Relaxed surfaces of GaSc3O6 (Ia-3)

Miller indices refer to the conventional cell with roughly a = 9.7 Å. A slab's termination, or an adsorbate's site, needn't be the most stable one. Unless it was free, the lattice is the bulk crystal's, which may come from another functional.

A (332) slab (20 Ga, 120 O and 60 Sc atoms), relaxed in r2SCAN with the first 80 atoms held:
200
Lattice="13.7169 0 0 0 16.0845 0 0 0 25.814" pbc="T T F"
Ga 0 2.193 10.878
Ga 6.858 2.193 10.878
O 0.322 6.108 10.998
O 10.61 14.232 11.036
Sc 3.168 2.082 11.115
Sc 1.453 15.465 11.158
O 8.689 2.963 11.299
O 4.938 11.11 11.588
O 12.118 11.614 11.586
Sc 8.835 15.242 11.631
Sc 5.144 15.688 11.553
Sc 12.002 15.688 11.553
O 7.128 0.346 11.675
O 12.156 3.193 11.705
O 1.508 3.283 11.69
O 6.806 8.153 11.663
O 1.868 11.154 11.667
Sc 0.262 12.54 11.675
O 3.699 8.603 11.776
O 10.34 8.054 11.873
Ga 3.429 12.429 11.912
Ga 10.288 12.429 11.912
O 3.16 0.17 12.048
O 10.235 0.719 11.95
O 5.35 5.491 12.134
O 8.419 5.58 12.118
O 13.447 8.428 12.149
Sc 6.597 12.317 12.148
O 0.052 0.62 12.16
Sc 11.741 9.616 12.192
O 8.457 13.244 12.238
O 1.921 13.748 12.236
O 4.99 13.704 12.157
Sc 1.715 9.17 12.271
Sc 8.573 9.17 12.271
O 11.886 5.81 12.525
Sc 3.691 6.692 12.709
Sc 5.405 9.393 12.665
O 6.536 2.665 12.826
O 9.966 10.626 12.788
Ga 0 6.58 12.946
Ga 6.858 6.58 12.946
O 3.751 2.534 13.104
O 7.181 10.495 13.066
Sc 8.312 3.767 13.226
Sc 10.026 6.469 13.182
O 1.831 7.35 13.367
Sc 5.144 3.99 13.621
Sc 12.002 3.99 13.621
Sc 7.12 0.843 13.743
Sc 1.976 3.544 13.699
O 0.27 4.732 13.743
O 13.665 12.54 13.731
O 8.727 15.541 13.735
O 11.796 15.496 13.656
O 5.26 16.001 13.654
O 5.298 7.58 13.773
O 8.367 7.669 13.758
O 10.557 12.99 13.844
O 3.482 12.441 13.941
Ga 3.429 0.731 13.98
Ga 10.288 0.731 13.98
O 3.377 5.106 14.018
O 10.018 4.557 14.115
Sc 13.455 0.62 14.216
O 11.849 2.006 14.225
O 6.911 5.007 14.228
O 12.208 9.877 14.202
O 1.561 9.967 14.186
O 6.589 12.814 14.217
O 1.599 1.546 14.306
O 8.779 2.051 14.304
Sc 1.715 13.557 14.339
Sc 8.573 13.557 14.339
Sc 4.882 14.003 14.26
O 5.028 10.197 14.593
Sc 12.264 13.78 14.733
Sc 10.549 11.078 14.777
O 13.395 7.052 14.894
O 3.107 15.013 14.856
O 11.811 3.91 7.18
O 0.058 1.653 7.426
O 4.842 2.406 7.54
Sc 13.695 3.549 7.602
O 6.839 15.515 7.566
O 10.383 15.489 7.841
O 3.44 15.927 7.796
O 1.926 4.303 7.927
O 13.415 15.291 7.936
Ga 3.681 3.747 8.012
Ga 10.242 3.685 8.005
O 8.49 4.217 7.962
O 5.082 4.962 8.019
O 8.419 12.848 8.01
O 5.256 12.862 8.011
Sc 11.971 0.628 8.059
Sc 6.588 3.555 8.091
Sc 1.48 0.262 8.15
Sc 8.557 0.319 8.261
Sc 5.326 0.614 8.427
O 11.895 13.019 8.49
Ga 6.837 13.836 8.486
O 10.151 1.88 8.582
Sc 3.746 14.081 8.685
O 6.65 9.98 8.847
Sc 10.031 13.793 8.925
O 7.175 1.73 8.954
Ga 13.552 13.8 8.984
O 3.691 9.8 9.059
Sc 8.223 11.219 9.205
O 1.737 14.578 9.293
Sc 5.152 11.291 9.376
O 8.702 6.839 9.51
O 5.28 7.353 9.519
O 0.309 11.949 9.523
O 13.599 3.77 9.604
O 11.723 6.815 9.63
Sc 7.105 8.2 9.612
Sc 11.924 11.357 9.58
O 8.428 15.017 9.645
Sc 2.049 10.842 9.664
O 5.204 14.98 9.651
O 10.495 4.277 9.84
Ga 3.633 8.16 9.931
O 3.358 12.411 9.901
O 12.263 1.058 10.043
O 1.541 1.21 9.985
O 3.538 3.779 9.97
O 6.621 4.119 10.047
Sc 4.952 5.402 10.028
Ga 10.216 7.902 9.979
O 11.894 9.368 10.002
O 9.999 11.871 10.039
Sc 1.721 4.754 10.121
Sc 8.549 4.891 10.115
O 1.452 8.881 10.093
O 8.883 9.352 10.141
O 6.858 12.358 10.103
Sc 13.388 7.931 10.18
O 5.026 1.479 10.481
Sc 10.532 2.291 10.638
Sc 12.231 5.059 10.576
O 3.08 6.339 10.564
O 13.369 14.312 10.864
Ga 0.058 10.913 15.071
Ga 6.859 10.933 15.107
O 0.311 14.908 15.088
O 10.626 6.823 15.258
Sc 3.231 10.819 15.339
Sc 1.504 8.168 15.406
O 8.73 11.724 15.451
Sc 12.04 8.442 15.609
Sc 0.343 5.231 15.708
Sc 8.771 8.001 15.748
Sc 5.181 8.347 15.685
O 6.804 0.928 15.779
O 4.823 3.911 15.787
O 12.299 4.252 15.788
O 3.681 1.34 15.87
O 1.725 3.734 15.869
Ga 10.006 5.109 15.95
Ga 3.563 5.387 15.91
O 7.096 9.072 15.864
O 12.148 11.99 15.943
O 1.444 12.117 15.855
O 10.324 0.774 16.014
O 3.274 8.858 15.976
O 10.254 9.362 15.953
Sc 11.669 2.357 16.224
O 8.473 14.326 16.213
Sc 1.71 1.792 16.311
Sc 6.643 5.082 16.277
O 2.009 6.32 16.295
O 0.007 9.385 16.307
O 5.35 14.408 16.263
O 13.364 1.177 16.375
O 5.07 6.422 16.446
Sc 8.533 1.952 16.487
O 8.438 6.061 16.492
Sc 5.46 2.074 16.695
O 11.926 14.697 16.685
O 9.994 3.449 16.788
O 6.535 11.633 16.855
Sc 3.709 15.562 16.945
O 7.075 3.294 17.036
Ga 0.144 15.312 16.972
O 3.642 11.513 17.207
Sc 9.862 15.253 17.226
Sc 8.23 12.668 17.333
O 1.75 0.054 17.404
Ga 6.762 15.506 17.395
Sc 5.186 12.892 17.601
Sc 2.06 12.618 17.716
Sc 12.021 12.971 17.665
O 8.382 0.368 17.861
O 5.252 0.474 17.921
O 0.211 13.656 18.018
O 10.118 13.287 18.11
O 3.396 13.926 18.104
O 6.884 13.843 18.344
